Relaxed structures: P42/mnm MgF2(100) on P-4m2 AlGaAs2(001) [zincblende (100)]

7 cells of MgF2(100) on 6 of AlGaAs2(001), with [01-1] along [110]; the film is strained by +3.4% and −4.6% in the plane and +0.4% along its normal. The learned potential PET-MAD placed the film on the substrate, for up to three pairs of terminations. DFT then relaxed up to 6 Å on each side of the interface, with the rest of the substrate held and the rest of the film rigid, and the same atoms of each slab alone.

The interface (24 Al, 48 As, 112 F, 24 Ga and 56 Mg atoms), relaxed in r2SCAN+rVV10:
264
Lattice="3.9959 3.9959 0 -11.9877 11.9877 0 0 0 56" pbc="T T F"
Ga 0 0 7.528
Ga -3.996 3.996 7.528
Ga -7.992 7.992 7.528
As -0.003 2.283 7.576
As 0 5.709 7.58
As -3.998 6.279 7.576
As -3.996 9.705 7.58
As -7.994 10.274 7.576
As -7.992 13.701 7.58
Al 1.997 1.995 9.071
Al -1.999 5.991 9.071
Al 1.997 5.991 9.073
Al -5.995 9.987 9.071
Al -1.999 9.986 9.073
Al -5.995 13.982 9.073
As -2.003 3.994 10.509
As 2.004 3.992 10.509
As -5.999 7.989 10.509
As -1.992 7.988 10.509
As -9.995 11.985 10.509
As -5.988 11.984 10.509
Ga 0 0 11.922
Ga -3.996 3.996 11.922
Ga 0 3.996 11.922
Ga -7.992 7.992 11.922
Ga -3.996 7.992 11.922
Ga -7.992 11.988 11.922
As 0 1.998 13.343
As -3.996 5.994 13.343
As 0 5.994 13.343
As -7.992 9.99 13.343
As -3.996 9.99 13.343
As -7.992 13.986 13.343
Al -1.998 1.998 14.758
Al 1.998 1.998 14.758
Al -5.994 5.994 14.758
Al -1.998 5.994 14.758
Al -9.99 9.99 14.758
Al -5.994 9.99 14.758
As -1.998 3.996 16.173
As 1.998 3.996 16.173
As -5.994 7.992 16.173
As -1.998 7.992 16.173
As -9.99 11.988 16.173
As -5.994 11.988 16.173
Ga 0 0 17.594
Ga -3.996 3.996 17.594
Ga 0 3.996 17.594
Ga -7.992 7.992 17.594
Ga -3.996 7.992 17.594
Ga -7.992 11.988 17.594
As 0 1.998 19.015
As -3.996 5.994 19.015
As 0 5.994 19.015
As -7.992 9.99 19.015
As -3.996 9.99 19.015
As -7.992 13.986 19.015
Al -1.998 1.998 20.43
Al 1.998 1.998 20.43
Al -5.994 5.994 20.43
Al -1.998 5.994 20.43
Al -9.99 9.99 20.43
Al -5.994 9.99 20.43
As -1.998 3.996 21.845
As 1.998 3.996 21.845
As -5.994 7.992 21.845
As -1.998 7.992 21.845
As -9.99 11.988 21.845
As -5.994 11.988 21.845
Ga -3.996 8.017 23.242
Ga 0 7.974 23.249
Ga 0 3.951 23.258
Ga -7.995 8.027 23.268
Ga -7.993 12.006 23.282
Ga -7.992 15.965 23.287
As -3.993 6.008 24.615
As -0.005 5.956 24.634
As -0.003 1.972 24.715
As -8.007 10.017 24.714
As -4.006 10.012 24.664
As -7.997 13.981 24.744
Al -5.972 6.007 26.037
Al -2.006 5.971 26.037
Al 1.952 5.959 26.1
Al -5.989 10.018 26.118
Al 1.98 2 26.185
Al -9.987 10.001 26.188
As -2.388 3.987 27.514
As -1.672 7.999 27.485
As -6.224 7.982 27.578
Ga -3.944 8.008 27.617
As 2.173 4.003 27.674
As -10.238 11.993 27.734
As -5.674 11.977 27.66
Ga -0.122 4.009 27.858
Ga -7.951 11.98 28.055
F -0.59 4.622 30.092
F -0.497 1.775 30.205
F -2.458 10.15 30.304
F -7.61 11.916 30.33
F -8.105 14.697 30.3
F -7.059 9.104 30.363
F -1.903 7.25 30.454
Mg 0.357 0.356 31.096
Mg -6.012 7.766 31.167
Mg -1.425 8.9 31.223
Mg -0.09 3.235 31.304
Mg -0.723 6.088 31.293
Mg -6.51 10.639 31.26
Mg -7.073 13.503 31.281
F -4.603 6.585 32.002
F 0.033 7.763 32.019
F -5.149 9.42 32.019
F -10.273 11.173 32.022
F -5.716 12.295 32.026
F 1.176 1.979 32.079
F 0.536 4.878 32.227
F -1.481 2.871 32.639
F 3.086 4.016 32.626
F -2.052 5.678 32.665
F -7.209 7.418 32.685
F -2.623 8.569 32.721
F -7.763 10.3 32.719
F -8.306 13.129 32.727
Mg -3.328 6.919 33.504
Mg -8.439 8.643 33.543
Mg -3.894 9.775 33.54
Mg -9.56 14.36 33.547
Mg -2.731 4.074 33.554
Mg 1.882 5.225 33.578
Mg -9.035 11.501 33.556
F -3.972 5.293 34.433
F -4.551 8.136 34.434
F -9.693 9.852 34.429
F -5.128 11.002 34.429
F 1.213 3.583 34.475
F 0.632 6.449 34.466
F -10.239 12.727 34.461
F -0.793 1.595 34.962
F -1.376 4.436 34.959
F -1.96 7.28 34.954
F -7.106 9.002 34.975
F -2.545 10.144 34.976
F -7.683 11.855 34.985
F -8.225 14.726 34.961
Mg -0.172 3.216 35.873
Mg -0.743 6.071 35.873
Mg -5.881 7.783 35.873
Mg -1.314 8.925 35.873
Mg -6.451 10.637 35.873
Mg -11.589 12.35 35.873
Mg -7.022 13.492 35.873
F 1.028 1.99 36.79
F 0.458 4.844 36.79
F -4.68 6.556 36.79
F -0.113 7.698 36.79
F -5.251 9.41 36.79
F -10.389 11.123 36.79
F -5.822 12.265 36.79
F -1.54 2.845 37.257
F 3.026 3.987 37.257
F -2.111 5.699 37.257
F -7.249 7.412 37.257
F -2.682 8.554 37.257
F -7.82 10.266 37.257
F -8.39 13.12 37.257
Mg -2.74 4.072 38.174
Mg 1.826 5.214 38.174
Mg -3.311 6.926 38.174
Mg -8.449 8.639 38.174
Mg -3.882 9.78 38.174
Mg -9.02 11.493 38.174
Mg -9.591 14.347 38.174
F 1.197 3.585 39.092
F -3.941 5.298 39.092
F 0.626 6.439 39.092
F -4.511 8.152 39.092
F -9.649 9.864 39.092
F -5.082 11.006 39.092
F -10.22 12.719 39.092
F -0.803 1.588 39.561
F -1.374 4.442 39.561
F -1.945 7.297 39.561
F -7.083 9.009 39.561
F -2.516 10.151 39.561
F -7.653 11.863 39.561
F -8.224 14.718 39.561
Mg -0.172 3.216 40.477
Mg -0.743 6.071 40.477
Mg -5.881 7.783 40.477
Mg -1.314 8.925 40.477
Mg -6.451 10.637 40.477
Mg -11.589 12.35 40.477
Mg -7.022 13.492 40.477
F 1.028 1.99 41.394
F 0.458 4.844 41.394
F -4.68 6.556 41.394
F -0.113 7.698 41.394
F -5.251 9.41 41.394
F -10.389 11.123 41.394
F -5.822 12.265 41.394
F -1.54 2.845 41.861
F 3.026 3.987 41.861
F -2.111 5.699 41.861
F -7.249 7.412 41.861
F -2.682 8.554 41.861
F -7.82 10.266 41.861
F -8.39 13.12 41.861
Mg -2.74 4.072 42.778
Mg 1.826 5.214 42.778
Mg -3.311 6.926 42.778
Mg -8.449 8.639 42.778
Mg -3.882 9.78 42.778
Mg -9.02 11.493 42.778
Mg -9.591 14.347 42.778
F 1.192 3.582 43.696
F -3.946 5.295 43.696
F 0.621 6.436 43.696
F -4.517 8.149 43.696
F -9.654 9.861 43.696
F -5.087 11.003 43.696
F -10.225 12.716 43.696
F -0.816 1.584 44.188
F -1.387 4.438 44.188
F -1.957 7.292 44.188
F -7.095 9.005 44.188
F -2.528 10.147 44.188
F -7.666 11.859 44.188
F -8.237 14.713 44.188
Mg -0.169 3.215 45.093
Mg -0.739 6.069 45.093
Mg -5.877 7.782 45.093
Mg -1.31 8.923 45.093
Mg -6.448 10.636 45.093
Mg -11.585 12.348 45.093
Mg -7.019 13.49 45.093
F 1.065 1.995 45.989
F 0.494 4.849 45.989
F -4.643 6.562 45.989
F -0.076 7.703 45.989
F -5.214 9.416 45.989
F -10.352 11.129 45.989
F -5.785 12.27 45.989
F -1.441 2.878 46.569
F 3.126 4.019 46.569
F -2.012 5.732 46.569
F -7.149 7.444 46.569
F -2.582 8.586 46.569
F -7.72 10.299 46.569
F -8.291 13.153 46.569
Mg 2.345 2.362 47.418
Mg -2.793 4.075 47.418
Mg 1.774 5.217 47.418
Mg -3.363 6.929 47.418
Mg -8.501 8.641 47.418
Mg -3.934 9.783 47.418
Mg -9.072 11.496 47.418
F 1.475 3.668 48.442
F -3.663 5.38 48.442
F 0.904 6.522 48.442
F -4.234 8.235 48.442
F -9.371 9.947 48.442
F -4.804 11.089 48.442
F -9.942 12.802 48.442

The strained slab of P42/mnm MgF2(100) alone (112 F and 56 Mg atoms), relaxed in r2SCAN+rVV10:
168
Lattice="3.9959 3.9959 0 -11.9877 11.9877 0 0 0 32" pbc="T T F"
F -0.559 1.664 6.904
F -1.129 4.518 6.903
F -1.7 7.372 6.904
F -6.838 9.084 6.904
F -2.273 10.226 6.905
F -7.409 11.939 6.904
F -7.98 14.793 6.904
Mg 0.328 0.36 7.905
Mg -0.243 3.214 7.905
Mg -0.813 6.069 7.905
Mg -5.952 7.781 7.905
Mg -1.385 8.923 7.905
Mg -6.522 10.635 7.905
Mg -7.093 13.489 7.905
F 1.111 2.018 8.753
F 0.54 4.872 8.754
F -4.597 6.585 8.752
F -0.031 7.727 8.753
F -5.169 9.439 8.753
F -10.306 11.152 8.753
F -5.739 12.293 8.753
F -1.518 2.851 9.342
F 3.049 3.992 9.342
F -2.089 5.705 9.341
F -7.227 7.417 9.342
F -2.66 8.559 9.342
F -7.797 10.271 9.342
F -8.368 13.126 9.342
Mg -2.756 4.07 10.226
Mg 1.811 5.212 10.226
Mg -3.327 6.924 10.226
Mg -8.465 8.637 10.226
Mg -3.898 9.779 10.226
Mg -9.035 11.491 10.226
Mg -9.606 14.345 10.226
F 1.162 3.58 11.136
F -3.975 5.293 11.136
F 0.592 6.434 11.137
F -4.546 8.147 11.136
F -9.684 9.859 11.136
F -5.117 11.001 11.136
F -10.255 12.713 11.136
F -0.831 1.582 11.636
F -1.402 4.436 11.635
F -1.973 7.29 11.636
F -7.111 9.003 11.636
F -2.544 10.144 11.636
F -7.681 11.857 11.635
F -8.252 14.711 11.636
Mg -0.193 3.213 12.55
Mg -0.764 6.067 12.55
Mg -5.901 7.78 12.55
Mg -1.334 8.921 12.55
Mg -6.472 10.634 12.55
Mg -11.61 12.346 12.55
Mg -7.043 13.488 12.55
F 1.008 1.986 13.466
F 0.437 4.84 13.466
F -4.7 6.553 13.466
F -0.134 7.695 13.466
F -5.271 9.407 13.466
F -10.409 11.12 13.466
F -5.842 12.261 13.466
F -1.561 2.842 13.933
F 3.006 3.984 13.933
F -2.132 5.696 13.933
F -7.269 7.409 13.933
F -2.702 8.551 13.933
F -7.84 10.263 13.933
F -8.411 13.117 13.933
Mg -2.761 4.069 14.85
Mg 1.806 5.21 14.85
Mg -3.332 6.923 14.85
Mg -8.47 8.635 14.85
Mg -3.903 9.777 14.85
Mg -9.04 11.49 14.85
Mg -9.611 14.344 14.85
F 1.176 3.582 15.768
F -3.961 5.294 15.768
F 0.606 6.436 15.768
F -4.532 8.148 15.768
F -9.669 9.861 15.768
F -5.103 11.003 15.768
F -10.24 12.715 15.768
F -0.824 1.585 16.237
F -1.395 4.439 16.237
F -1.965 7.293 16.237
F -7.103 9.006 16.237
F -2.536 10.148 16.237
F -7.674 11.86 16.237
F -8.245 14.714 16.237
Mg -0.193 3.213 17.153
Mg -0.764 6.067 17.153
Mg -5.901 7.78 17.153
Mg -1.334 8.921 17.153
Mg -6.472 10.634 17.153
Mg -11.61 12.346 17.153
Mg -7.043 13.488 17.153
F 1.008 1.986 18.07
F 0.437 4.84 18.07
F -4.7 6.553 18.07
F -0.134 7.695 18.07
F -5.271 9.407 18.07
F -10.409 11.12 18.07
F -5.842 12.261 18.07
F -1.561 2.842 18.537
F 3.006 3.984 18.537
F -2.132 5.696 18.537
F -7.269 7.409 18.537
F -2.702 8.551 18.537
F -7.84 10.263 18.537
F -8.411 13.117 18.537
Mg -2.761 4.069 19.454
Mg 1.806 5.21 19.454
Mg -3.332 6.923 19.454
Mg -8.47 8.635 19.454
Mg -3.903 9.777 19.454
Mg -9.04 11.49 19.454
Mg -9.611 14.344 19.454
F 1.171 3.579 20.372
F -3.966 5.291 20.372
F 0.601 6.433 20.372
F -4.537 8.146 20.372
F -9.675 9.858 20.372
F -5.108 11 20.372
F -10.245 12.712 20.372
F -0.836 1.581 20.864
F -1.407 4.435 20.864
F -1.978 7.289 20.864
F -7.115 9.001 20.864
F -2.549 10.143 20.864
F -7.686 11.856 20.864
F -8.257 14.71 20.864
Mg -0.189 3.212 21.769
Mg -0.76 6.066 21.769
Mg -5.898 7.778 21.769
Mg -1.331 8.92 21.769
Mg -6.468 10.633 21.769
Mg -11.606 12.345 21.769
Mg -7.039 13.487 21.769
F 1.045 1.992 22.665
F 0.474 4.846 22.665
F -4.664 6.558 22.665
F -0.097 7.7 22.665
F -5.235 9.413 22.665
F -10.372 11.125 22.665
F -5.805 12.267 22.665
F -1.461 2.874 23.245
F 3.106 4.016 23.245
F -2.032 5.729 23.245
F -7.17 7.441 23.245
F -2.603 8.583 23.245
F -7.74 10.295 23.245
F -8.311 13.149 23.245
Mg 2.325 2.359 24.094
Mg -2.813 4.072 24.094
Mg 1.754 5.213 24.094
Mg -3.384 6.926 24.094
Mg -8.522 8.638 24.094
Mg -3.955 9.78 24.094
Mg -9.092 11.492 24.094
F 1.454 3.665 25.118
F -3.683 5.377 25.118
F 0.884 6.519 25.118
F -4.254 8.232 25.118
F -9.392 9.944 25.118
F -4.825 11.086 25.118
F -9.963 12.798 25.118
